Relaxed structures from a DFT study of these cases:
- Sn on Ga's site with added H near the interface of amorphous Al2O3 on amorphous InGa3Zn2O8
- Sn on Ga's site near the interface of amorphous Al2O3 on amorphous InGa3Zn2O8

They can include metastable forms and reference structures, such as a clean host or a free molecule. Learned potentials proposed many of the starting structures, and made any amorphous part.

A periodic cell (Al52Ga29In10O158SnZn20, net moment 1 μB), relaxed in HSE06:
270
Lattice="11 0 0 0 11 0 0 0 25.3497" pbc="T T T"
Ga 8.358 3.903 0.206
O 7.857 9.353 0.206
O 0.269 9.887 0.259
In 2.521 3.887 0.414
Zn 7.523 0.296 0.684
Zn 3.587 0.654 0.661
O 5.593 7.186 0.677
Ga 5.535 5.238 0.942
Ga 9.576 9.068 0.898
Ga 3.446 7.33 0.979
O 3.68 5.458 1.115
O 8.947 5.457 1.114
O 5.789 3.171 1.196
In 10.974 6.173 1.196
O 1.51 7.705 1.155
O 8.971 2.819 1.581
Zn 10.914 2.855 1.631
O 0.341 0.971 1.725
O 2.968 2.274 1.659
O 3.279 10.09 1.732
Zn 1.431 9.677 1.869
O 8.97 10.517 2.128
O 6.267 0.324 2.178
O 0.755 4.453 2.276
O 9.858 7.771 2.283
Ga 6.022 2.067 2.606
Zn 8.285 6.373 2.729
O 5.976 5.508 2.778
O 3.932 7.796 2.765
Ga 10.28 0.361 3.112
O 7.245 7.96 3.113
Zn 8.671 3.607 3.269
Ga 2.801 1.975 3.441
Ga 5.607 7.27 3.377
Ga 3.835 9.832 3.447
In 7.276 9.975 3.445
O 0.362 9.809 3.574
O 4.628 2.505 3.844
O 0.955 6.703 3.819
O 7.255 2.402 3.944
Zn 4.754 4.545 3.874
Ga 10.712 8.039 3.904
Ga 1.239 4.795 4.018
O 2.854 0.312 4.132
O 9.961 1.793 4.277
O 8.685 5.196 4.262
Zn 2.794 7.101 4.297
O 5.41 9.673 4.366
O 1.707 2.918 4.531
O 3.071 5.168 4.604
O 2.948 8.874 5.048
O 8.575 10.627 4.964
Zn 1.58 10.289 5.113
Ga 8.274 1.477 5.226
O 5.121 7.146 5.201
Ga 5.45 2.425 5.55
O 5.888 4.231 5.59
O 10.037 7.931 5.578
O 0.467 4.682 5.749
Zn 10.693 2.87 5.82
Ga 4.622 8.801 5.965
O 6.607 1.125 6.124
In 7.805 4.941 6.149
O 8.731 2.827 6.519
In 2.382 3.862 6.46
Zn 4.778 5.75 6.458
Zn 10.724 6.286 6.578
In 9.128 9.45 6.624
O 3.999 2.449 6.701
O 0.51 10.273 6.678
O 4.584 10.405 6.974
O 7.11 8.921 7.138
O 0.94 2.468 7.421
O 9.131 5.719 7.454
O 1.219 7.073 7.548
Sn 6.471 10.745 7.618
Zn 1.455 0.589 7.747
O 3.456 5.118 7.68
O 6.271 5.853 7.714
Ga 0.801 8.772 7.818
O 4.219 8.045 7.857
O 8.541 0.168 8.084
Ga 4.365 2.003 8.427
In 8.067 2.34 8.546
O 10.056 8.974 8.538
Ga 3.842 9.791 8.642
Zn 2.804 6.67 8.703
O 6.09 1.39 8.763
In 6.168 7.707 8.768
O 3.153 0.729 8.853
O 2.017 9.55 8.896
Ga 5.556 4.801 9.136
Ga 0.391 2.749 9.196
Zn 8.827 5.199 9.269
O 7.207 4.038 9.389
O 5.652 9.863 9.438
O 0.212 0.847 9.609
O 9.702 3.268 9.556
O 4.434 3.357 9.656
Ga 9.556 10.905 9.766
O 1.591 3.968 9.875
O 4.887 6.297 10.017
O 7.774 7.309 9.996
Ga 9.48 7.953 9.98
Zn 1.917 0.065 10.345
O 10.112 6.295 10.362
O 8.252 1.071 10.549
Zn 6.327 0.416 10.622
O 2.155 6.912 10.681
Ga 3.05 3.371 10.867
O 9.759 9.502 11.045
In 0.73 5.419 11.232
O 3.036 9.804 11.289
O 2.419 1.74 11.498
In 9.181 2.647 11.704
Zn 7.804 6.321 11.786
Ga 4.401 6.391 11.804
Ga 2.209 8.315 11.918
O 5.316 1.071 12.113
O 0.004 3.571 12.108
O 3.564 4.671 12.08
O 8.233 4.493 12.198
O 6.053 6.948 12.439
Zn 3.683 0.157 12.528
O 10.3 1.079 12.84
Ga 1.076 1.537 12.817
Ga 9.853 9.116 12.892
O 3.489 7.505 13.023
O 8.494 7.858 12.998
O 0.639 8.35 13.009
O 0.683 5.669 13.331
O 1.99 0.047 13.511
Ga 6.209 1.884 13.465
O 8.051 2.123 13.641
Ga 6.741 8.264 13.573
O 6.02 3.69 13.723
Zn 4.144 4.146 13.805
O 6.567 10.058 13.81
Al 0.177 4.082 13.879
Al 7.855 4.106 13.871
O 1.394 2.795 14.056
Al 0.738 7.092 14.302
O 9.727 10.039 14.476
Ga 9.461 0.959 14.601
O 9.557 4.041 14.628
O 7.521 5.62 14.83
Al 3.767 7.524 14.864
O 4.226 5.726 15.04
O 5.8 7.628 15.127
O 3.427 9.328 15.119
O 5.539 1.376 15.158
Al 2.058 10.486 15.158
O 2.119 6.836 15.309
O 10.363 7.304 15.348
Al 6.498 10.855 15.35
O 3.336 3.45 15.536
Al 5.9 5.808 15.652
Al 1.524 2.529 15.831
Al 8.806 6.511 15.751
O 8.088 0.399 15.929
O 10.58 1.924 15.897
O 0.869 4.312 15.875
Al 2.565 5.152 15.873
Al 9.996 9.012 15.978
O 0.733 9.664 16.043
O 2.344 0.971 16.053
O 8.313 8.229 16.12
Al 4.835 2.72 16.198
Al 9.866 3.579 16.399
O 5.864 4.146 16.511
O 5.791 9.811 16.552
Al 6.647 8.225 16.766
Al 4.126 9.372 16.768
O 8.169 2.896 16.976
O 9.06 5.204 16.955
O 4.102 7.656 17.022
O 6.749 6.387 17.202
Al 7.389 4.447 17.378
Al 8.05 1.234 17.493
O 2.657 5.314 17.617
O 4.398 1.962 17.684
O 2.964 10.217 17.655
O 1.644 2.588 17.772
Al 1.221 9.641 17.773
Al 2.776 1.044 17.921
O 10.279 9.14 18.094
O 10.431 3.496 18.199
Al 2.935 6.985 18.153
O 1.486 7.979 18.246
O 6.63 0.632 18.347
Al 1.281 4.354 18.347
O 9.465 0.845 18.478
Al 0.027 1.825 18.523
O 6.937 8.543 18.494
O 0.992 0.233 18.575
O 0.22 5.755 18.595
Al 9.563 5.085 18.953
Al 7.346 6.843 18.955
Al 10.845 7.457 18.962
O 7.607 4.801 19.098
O 9.092 6.888 19.093
Al 5.23 1.561 19.224
Al 9.561 10.278 19.332
Al 6.471 10.068 19.413
O 4.801 9.37 19.627
O 3.486 0.949 19.676
O 3.555 6.805 19.774
O 6.059 2.918 20.136
O 1.978 4.26 20.069
O 6.052 6.447 20.107
O 0.575 1.913 20.238
O 8.072 10.12 20.218
Al 1.085 0.168 20.467
Al 6.236 4.704 20.531
O 5.804 0.47 20.631
Al 4.997 7.848 20.619
O 2.191 9.753 20.584
O 9.881 4.71 20.669
O 0.278 7.507 20.68
Al 3.866 10.476 20.669
Al 3.038 5.504 20.822
O 10.544 10.334 20.759
Al 1.403 3.042 21.238
O 4.456 4.596 21.388
Al 6.667 1.823 21.482
Al 0.139 5.832 21.528
Al 1.82 8.16 21.524
O 6.348 8.639 21.55
O 1.894 6.261 21.921
O 3.685 8.217 21.868
Al 7.713 9.596 21.875
O 8.342 2.352 21.963
O 7.276 4.877 22.031
Al 8.965 4.223 22.136
O 1.096 0.416 22.262
O 2.771 2.452 22.252
O 0.504 3.988 22.382
O 4 10.938 22.472
Al 10.721 10.183 22.575
Al 4.219 3.385 22.658
O 9.192 9.059 22.698
O 7.202 0.112 22.839
O 5.707 2.45 22.843
O 9.865 6.03 22.755
Al 2.567 0.824 23.033
O 0.911 8.839 23.024
Al 6.651 5.766 23.435
O 5.089 6.407 23.389
Al 8.534 1.375 23.453
Al 9.326 7.475 23.524
Al 4.29 7.92 23.468
Al 5.467 10.816 23.498
O 10.028 0.475 23.857
O 9.325 3.755 23.926
O 7.655 7.114 24.012
Al 0.091 3.954 24.053
O 5.467 9.151 24.109
O 4.104 3.476 24.417
O 2.966 8.025 24.624
O 2.151 0.536 24.682
Al 5.757 2.586 24.765
O 6.686 4.585 24.823
Al 1.133 8.389 24.762
O 5.176 0.853 24.893
O 7.58 1.91 24.855
O 0.976 5.139 24.982
O 10.344 7.699 24.959
Al 6.644 8.19 25.033
O 0.56 2.578 25.051
Al 0.441 0.739 25.204

A periodic cell (Al52Ga29HIn10O158SnZn20, charge +2), relaxed in r2SCAN:
271
Lattice="11 0 0 0 11 0 0 0 25.3497" pbc="T T T"
Ga 8.347 3.864 0.208
O 0.291 9.905 0.285
Zn 7.177 0.29 0.425
In 2.502 3.892 0.443
O 7.761 9.364 0.352
Zn 3.638 0.633 0.666
O 5.567 7.202 0.751
Ga 9.574 9.111 0.892
Ga 5.545 5.256 0.976
Ga 3.479 7.334 1.01
O 5.788 3.211 1.208
O 3.677 5.449 1.228
O 8.909 5.415 1.209
O 1.524 7.704 1.227
In 10.957 6.179 1.29
O 8.974 2.792 1.617
Zn 10.89 2.872 1.607
O 0.427 1.014 1.75
O 3.015 2.253 1.663
O 3.3 10.115 1.805
Zn 1.46 9.649 1.882
O 6.214 0.354 2.103
O 9.046 10.512 2.18
O 0.791 4.404 2.29
O 9.761 7.801 2.296
Ga 6.009 2.085 2.602
Zn 8.238 6.411 2.768
O 5.934 5.515 2.86
O 3.929 7.827 2.854
Ga 10.369 0.369 3.086
In 7.301 9.925 3.15
Zn 8.579 3.76 3.178
O 7.177 7.913 3.344
Ga 2.752 1.921 3.421
Ga 3.777 9.802 3.549
Ga 5.535 7.219 3.583
O 0.369 9.781 3.569
Zn 4.547 4.529 3.702
O 4.58 2.512 3.826
O 0.741 6.614 3.795
O 7.282 2.435 3.879
Ga 10.602 8.062 3.932
Ga 1.157 4.699 4.071
Zn 2.579 7.063 4.105
O 2.842 0.301 4.237
O 8.665 5.226 4.313
O 5.459 9.876 4.334
O 9.974 1.489 4.489
O 1.685 2.852 4.562
O 2.981 5.188 4.583
O 2.707 8.804 5.007
Zn 1.456 10.377 5.14
Ga 8.192 1.495 5.182
O 8.034 10.555 5.157
O 4.958 7.252 5.394
O 5.836 4.299 5.521
Ga 5.304 2.558 5.552
O 9.929 7.993 5.6
O 0.401 4.592 5.809
Zn 10.616 2.773 5.917
O 6.458 1.293 6.156
In 7.773 4.912 6.21
Sn 6.131 10.335 6.172
Zn 4.709 5.643 6.431
Ga 3.857 8.399 6.378
O 8.665 2.789 6.495
In 2.3 3.751 6.55
Zn 10.68 6.302 6.522
O 0.408 10.227 6.682
O 3.953 2.384 6.777
In 9.131 9.541 6.788
O 4.329 10.129 6.979
O 1.38 7.058 7.263
O 7.071 9.013 7.296
O 0.899 2.34 7.476
O 9.153 5.681 7.472
O 3.419 5.045 7.698
O 6.212 5.863 7.686
Ga 0.775 8.664 7.754
Zn 1.402 0.457 7.865
O 9.006 0.196 8.161
O 3.982 7.939 8.184
O 10.066 8.593 8.429
Ga 4.503 1.811 8.45
In 7.999 2.069 8.479
O 6.129 1.05 8.784
Zn 2.661 6.483 8.772
In 6.135 7.663 8.797
O 3.199 0.643 8.942
O 1.835 9.62 8.857
Ga 3.713 9.74 8.973
H 5.989 10.21 8.986
O 7.188 3.892 9.135
Ga 5.551 4.719 9.094
Ga 0.372 2.723 9.247
Zn 8.838 5.022 9.244
O 9.65 3.165 9.534
O 4.479 3.249 9.626
O 5.532 9.681 9.676
O 0.268 0.894 9.82
O 1.601 3.969 9.835
Ga 9.62 10.954 9.905
O 7.728 7.349 10.032
Ga 9.464 7.868 9.973
O 4.937 6.181 10.058
O 9.994 6.172 10.414
Zn 1.91 0.117 10.464
O 8.249 1.026 10.63
O 1.976 6.914 10.577
Zn 6.348 0.542 10.684
Ga 3.087 3.358 10.821
O 9.853 9.448 10.988
O 3.1 9.734 11.133
In 0.684 5.367 11.248
O 2.473 1.758 11.519
In 9.181 2.621 11.715
Zn 7.889 6.306 11.766
Ga 2.217 8.258 11.847
Ga 4.531 6.306 11.856
O 5.283 1.071 12.142
O 0.03 3.512 12.113
O 3.556 4.653 12.061
O 8.212 4.455 12.155
Zn 3.699 0.105 12.524
O 6.141 6.9 12.471
O 10.303 1.031 12.816
Ga 1.068 1.557 12.782
O 3.524 7.485 12.933
Ga 9.902 9.129 12.866
O 8.555 7.858 12.964
O 0.684 8.349 12.979
O 0.662 5.662 13.322
O 1.984 10.995 13.413
Ga 6.202 1.891 13.481
O 8.049 2.114 13.639
Ga 6.807 8.261 13.574
O 6.006 3.702 13.689
Zn 4.103 4.09 13.794
O 6.599 10.06 13.782
Al 0.2 4.073 13.918
Al 7.851 4.11 13.851
O 1.419 2.771 14.047
Al 0.74 7.095 14.288
O 9.742 10.031 14.457
Ga 9.468 0.943 14.597
O 9.553 4.027 14.608
O 7.53 5.628 14.801
Al 3.788 7.526 14.803
O 4.234 5.721 14.983
O 5.796 7.636 15.095
O 3.432 9.332 15.06
Al 2.046 10.478 15.096
O 5.549 1.374 15.165
O 2.142 6.85 15.263
O 10.375 7.306 15.346
Al 6.517 10.853 15.331
O 3.339 3.446 15.535
Al 5.904 5.81 15.62
Al 8.813 6.512 15.737
Al 1.543 2.52 15.823
O 0.879 4.321 15.823
Al 2.578 5.167 15.849
O 8.107 0.384 15.928
O 10.584 1.921 15.887
O 2.351 0.95 16.012
Al 9.995 9.015 15.978
O 0.743 9.664 16.019
O 8.301 8.233 16.083
Al 4.842 2.722 16.198
Al 9.844 3.57 16.391
O 5.865 4.154 16.489
O 5.789 9.822 16.527
Al 6.635 8.231 16.747
Al 4.121 9.384 16.717
O 9.056 5.203 16.943
O 8.157 2.895 16.97
O 4.117 7.671 17.002
O 6.744 6.396 17.186
Al 7.379 4.454 17.377
Al 8.053 1.232 17.488
O 2.665 5.327 17.596
O 4.395 1.97 17.682
O 2.986 10.217 17.655
O 1.65 2.589 17.751
Al 1.233 9.65 17.752
Al 2.782 1.04 17.91
Al 2.955 7.001 18.142
O 10.278 9.15 18.073
O 10.431 3.497 18.186
O 1.495 7.986 18.231
O 6.623 0.646 18.339
Al 1.299 4.36 18.343
O 9.457 0.841 18.491
Al 0.023 1.825 18.519
O 6.945 8.572 18.47
O 1.001 0.238 18.568
O 0.231 5.757 18.59
Al 9.568 5.093 18.941
Al 7.353 6.871 18.935
Al 10.855 7.465 18.944
O 7.606 4.821 19.096
O 9.1 6.902 19.072
Al 5.227 1.587 19.227
Al 9.547 10.262 19.336
Al 6.48 10.102 19.382
O 3.493 0.958 19.68
O 4.836 9.389 19.675
O 3.564 6.827 19.773
O 6.043 2.968 20.121
O 1.992 4.264 20.063
O 6.075 6.495 20.117
O 0.569 1.921 20.239
O 8.058 10.082 20.235
Al 1.073 0.174 20.468
Al 6.243 4.749 20.522
O 5.843 0.515 20.65
O 2.183 9.759 20.586
O 9.881 4.731 20.667
O 0.27 7.528 20.673
Al 5.005 7.867 20.653
Al 3.848 10.486 20.664
Al 3.035 5.525 20.813
O 10.532 10.338 20.768
Al 1.396 3.057 21.236
O 4.463 4.651 21.408
Al 6.665 1.899 21.463
Al 0.131 5.857 21.521
Al 1.812 8.167 21.525
O 6.317 8.63 21.686
O 1.886 6.27 21.921
O 3.67 8.216 21.89
Al 7.711 9.588 21.901
O 8.347 2.374 21.964
O 7.28 4.903 22.039
Al 8.973 4.244 22.139
O 1.093 0.418 22.275
O 2.768 2.47 22.253
O 0.501 4.004 22.389
O 3.995 10.949 22.466
Al 10.722 10.184 22.584
Al 4.2 3.425 22.658
O 9.193 9.067 22.741
O 5.699 2.495 22.839
O 9.871 6.043 22.772
O 7.23 0.094 22.909
Al 2.568 0.844 23.032
O 0.907 8.834 23.046
Al 6.656 5.787 23.445
Al 5.469 10.798 23.449
Al 8.554 1.396 23.453
O 5.091 6.43 23.484
Al 4.27 7.934 23.487
Al 9.329 7.478 23.552
O 10.041 0.491 23.888
O 9.334 3.78 23.945
Al 0.099 4 24.063
O 7.661 7.125 24.072
O 5.422 9.175 24.177
O 4.09 3.5 24.43
O 2.194 0.549 24.697
Al 5.758 2.662 24.739
O 2.955 8.018 24.666
O 7.58 1.994 24.833
O 6.679 4.6 24.833
Al 1.131 8.376 24.784
O 5.25 0.854 24.886
O 0.957 5.19 25.026
O 10.329 7.714 25.009
O 0.588 2.606 25.055
Al 6.602 8.181 25.055
Al 0.476 0.755 25.202

A periodic cell (Al52Ga29HIn10O158SnZn20, charge +2), relaxed in r2SCAN:
271
Lattice="11 0 0 0 11 0 0 0 25.3497" pbc="T T T"
Ga 8.36 3.804 0.23
O 7.868 9.348 0.232
O 0.252 9.894 0.259
In 2.518 3.903 0.426
Zn 3.608 0.677 0.641
Zn 7.547 0.294 0.653
Ga 5.563 5.193 0.943
Ga 9.582 9.047 0.913
O 5.856 7.165 0.97
O 3.704 5.49 1.145
Ga 3.235 7.303 1.069
O 5.798 3.136 1.219
O 8.909 5.365 1.191
In 10.904 6.127 1.169
O 1.403 7.714 1.217
O 8.986 2.719 1.631
O 2.993 2.287 1.658
Zn 10.934 2.85 1.683
O 3.277 10.109 1.702
O 0.392 0.956 1.754
Zn 1.42 9.79 1.861
O 6.276 0.288 2.124
O 8.99 10.498 2.145
O 0.78 4.461 2.307
O 9.831 7.718 2.306
Ga 6.004 2.009 2.614
O 5.991 5.395 2.816
Zn 8.306 6.343 2.809
O 3.899 7.83 2.774
Ga 5.632 7.223 3.043
Ga 10.301 0.34 3.117
Zn 8.628 3.556 3.273
Ga 2.778 1.969 3.423
O 7.271 7.908 3.363
Ga 3.805 9.861 3.426
In 7.286 9.951 3.398
O 0.364 9.774 3.569
O 4.616 2.436 3.87
Zn 4.759 4.471 3.887
O 1.084 6.709 3.903
Ga 10.78 7.989 3.874
O 7.215 2.31 4.01
O 2.772 0.308 4.105
Ga 1.28 4.812 4.056
O 9.967 1.725 4.315
O 8.717 5.111 4.301
O 5.398 9.931 4.364
O 1.705 2.912 4.538
Zn 2.91 7.126 4.455
O 3.132 5.128 4.718
O 8.519 10.574 4.997
O 2.99 8.956 5.117
Zn 1.545 10.296 5.125
O 5.044 7.236 5.154
Ga 8.29 1.417 5.271
O 10.029 7.804 5.517
Ga 5.489 2.345 5.558
O 5.874 4.167 5.618
Zn 10.743 2.83 5.77
O 0.511 4.634 5.804
Ga 4.772 8.948 5.838
In 7.78 4.911 6.164
O 6.658 1.117 6.305
Zn 4.746 5.775 6.33
O 8.787 2.792 6.523
In 2.442 3.793 6.488
In 9.059 9.297 6.538
Zn 10.695 6.208 6.56
O 0.34 10.184 6.575
O 4.018 2.34 6.718
O 7.017 8.854 7.118
O 4.64 10.217 7.225
O 0.965 2.383 7.425
O 1.294 6.98 7.423
O 9.093 5.734 7.48
O 6.227 5.846 7.611
O 3.598 5.056 7.744
Ga 0.703 8.637 7.669
Zn 1.231 0.457 7.775
Sn 6.536 10.671 7.771
O 8.577 0.119 8.16
Ga 4.324 1.863 8.449
O 4.069 8.016 8.426
O 9.967 8.704 8.355
In 8.032 2.3 8.489
Zn 2.726 6.563 8.754
In 6.08 7.547 8.75
O 1.676 9.648 8.804
Ga 3.53 9.712 8.789
O 3.115 0.606 8.903
O 6.044 1.296 8.871
Ga 5.363 4.694 8.953
Ga 0.361 2.795 9.153
O 7.088 3.989 9.186
Zn 8.746 5.098 9.245
O 9.66 3.29 9.513
O 0.139 0.912 9.625
O 4.355 3.236 9.654
O 1.546 4.033 9.823
O 6.213 9.872 9.792
Ga 9.41 7.969 9.913
Ga 9.508 10.994 9.855
O 4.98 6.11 10.081
O 7.624 7.67 10.098
H 6.848 9.211 10.183
Zn 1.793 0.12 10.38
O 9.845 6.272 10.435
O 8.244 1.172 10.58
O 1.922 6.938 10.566
Zn 6.369 0.612 10.776
Ga 2.983 3.397 10.858
O 9.818 9.525 10.956
O 3.058 9.773 11.056
In 0.589 5.44 11.213
O 2.357 1.747 11.446
In 9.186 2.686 11.733
Zn 7.905 6.377 11.768
Ga 2.218 8.279 11.812
Ga 4.545 6.297 11.852
O 0.014 3.578 12.1
O 3.52 4.667 12.084
O 5.227 1.156 12.157
O 8.204 4.513 12.151
Zn 3.657 0.131 12.441
O 6.144 6.938 12.465
O 10.284 1.052 12.789
Ga 1.054 1.538 12.801
O 3.532 7.511 12.898
Ga 9.904 9.18 12.851
O 8.549 7.92 12.954
O 0.675 8.392 12.953
O 0.618 5.712 13.296
O 1.985 10.997 13.406
Ga 6.179 1.937 13.501
O 8.033 2.138 13.62
Ga 6.8 8.295 13.583
O 6.003 3.749 13.697
Zn 4.093 4.108 13.802
Al 7.843 4.156 13.845
O 6.582 10.098 13.769
Al 0.2 4.113 13.906
O 1.419 2.793 14.017
Al 0.725 7.136 14.269
O 9.743 10.066 14.452
Ga 9.449 0.969 14.591
O 9.545 4.043 14.592
O 7.528 5.666 14.799
Al 3.783 7.542 14.768
O 4.23 5.744 14.976
O 5.788 7.66 15.093
O 3.436 9.336 15.053
Al 2.058 10.488 15.094
O 5.541 1.405 15.177
O 2.136 6.872 15.231
O 10.367 7.332 15.341
Al 6.502 10.877 15.329
O 3.33 3.468 15.534
Al 5.898 5.834 15.621
Al 8.809 6.538 15.747
Al 1.541 2.542 15.805
O 0.875 4.344 15.784
Al 2.564 5.195 15.842
O 8.094 0.406 15.919
O 10.58 1.941 15.857
O 2.35 0.97 15.995
Al 9.991 9.04 15.978
O 0.747 9.673 16.002
O 8.293 8.262 16.072
Al 4.83 2.749 16.209
Al 9.838 3.583 16.379
O 5.857 4.179 16.491
O 5.786 9.836 16.525
Al 4.122 9.379 16.712
Al 6.635 8.249 16.751
O 9.057 5.214 16.935
O 8.151 2.908 16.957
O 4.122 7.672 17.018
O 6.754 6.414 17.18
Al 7.378 4.468 17.373
Al 8.047 1.247 17.486
O 2.653 5.339 17.589
O 2.984 10.226 17.632
O 4.382 1.988 17.685
O 1.644 2.602 17.734
Al 1.232 9.652 17.737
Al 2.772 1.047 17.901
O 10.273 9.157 18.054
O 10.426 3.498 18.173
Al 2.956 7.007 18.154
O 1.491 7.99 18.221
O 6.618 0.659 18.337
Al 1.31 4.361 18.362
O 1.009 0.241 18.549
O 9.457 0.845 18.477
Al 0.023 1.829 18.519
O 6.952 8.581 18.47
O 0.233 5.752 18.6
Al 9.567 5.089 18.944
Al 7.351 6.876 18.94
Al 10.859 7.464 18.946
O 7.605 4.82 19.093
O 9.102 6.904 19.069
Al 5.214 1.599 19.226
Al 9.542 10.267 19.329
Al 6.474 10.108 19.377
O 3.476 0.96 19.674
O 4.84 9.375 19.689
O 3.548 6.823 19.786
O 6.029 2.963 20.138
O 2.014 4.248 20.07
O 6.064 6.484 20.106
O 0.587 1.913 20.224
O 8.052 10.1 20.236
Al 1.107 0.16 20.451
Al 6.246 4.743 20.535
O 5.803 0.506 20.632
O 2.228 9.744 20.599
O 9.877 4.715 20.662
O 0.286 7.52 20.669
Al 5.004 7.858 20.672
O 10.556 10.329 20.737
Al 3.891 10.51 20.679
Al 3.037 5.519 20.837
Al 1.415 3.03 21.241
Al 6.648 1.868 21.48
O 4.474 4.674 21.457
Al 0.129 5.843 21.514
Al 1.831 8.151 21.535
O 6.329 8.59 21.695
O 1.873 6.246 21.934
O 3.69 8.134 21.94
Al 7.703 9.576 21.899
O 8.334 2.354 21.965
O 7.276 4.899 22.045
Al 8.972 4.23 22.145
O 1.111 0.416 22.251
O 2.794 2.453 22.257
O 0.493 3.96 22.382
O 4.019 10.91 22.495
Al 10.729 10.182 22.558
Al 4.218 3.416 22.683
O 9.203 9.058 22.7
O 9.868 6.026 22.754
O 7.201 0.082 22.883
O 5.714 2.489 22.855
Al 2.583 0.819 23.035
O 0.914 8.838 23.033
Al 8.53 1.351 23.439
Al 6.665 5.748 23.481
Al 9.321 7.471 23.516
Al 5.475 10.757 23.54
Al 4.27 7.899 23.558
O 5.111 6.407 23.697
O 10.04 0.481 23.851
O 9.327 3.769 23.947
Al 0.093 3.951 24.055
O 7.676 7.092 24.052
O 5.434 9.12 24.239
O 4.107 3.49 24.448
O 2.15 0.548 24.688
O 2.921 8.005 24.697
Al 5.766 2.591 24.763
O 6.699 4.53 24.839
Al 1.093 8.392 24.773
O 5.191 0.858 24.891
O 7.605 1.918 24.861
O 0.983 5.158 24.975
O 10.325 7.683 24.97
O 0.548 2.592 25.094
Al 6.666 8.15 25.091
Al 0.436 0.75 25.194
